Relaxed surfaces of TiNb2C3 (P-3m1)

Miller indices refer to the conventional cell with roughly a = 3.1 Å, c = 7.7 Å. A slab's termination, or an adsorbate's site, needn't be the most stable one. Unless it was free, the lattice is the bulk crystal's, which may come from another functional.

A (10-12) slab (15 C, 10 Nb and 5 Ti atoms), relaxed in r2SCAN:
30
Lattice="3.1375 0 0 0 9.399 0 0 0 23.6941" pbc="T T F"
C 0 3.142 7.354
C 0 6.281 7.435
C 0 9.35 7.388
Nb 1.569 1.542 7.517
Nb 1.569 4.728 7.548
Ti 1.569 7.807 7.552
C 1.569 1.557 9.586
C 1.569 4.726 9.618
C 1.569 7.786 9.616
Nb 0 9.374 9.648
Nb 0 3.125 9.661
Ti 0 6.271 9.696
Nb 1.569 1.57 11.807
Ti 1.569 4.686 11.847
C 0 6.211 11.824
C 0 9.386 11.847
C 0 3.161 11.87
Nb 1.569 7.803 11.887
Ti 0 3.102 13.998
Nb 0 6.248 14.033
Nb 0 9.398 14.046
C 1.569 1.586 14.078
C 1.569 4.646 14.076
C 1.569 7.815 14.108
Ti 1.569 1.566 16.142
Nb 1.569 4.644 16.146
Nb 1.569 7.83 16.177
C 0 0.023 16.306
C 0 3.091 16.259
C 0 6.231 16.34
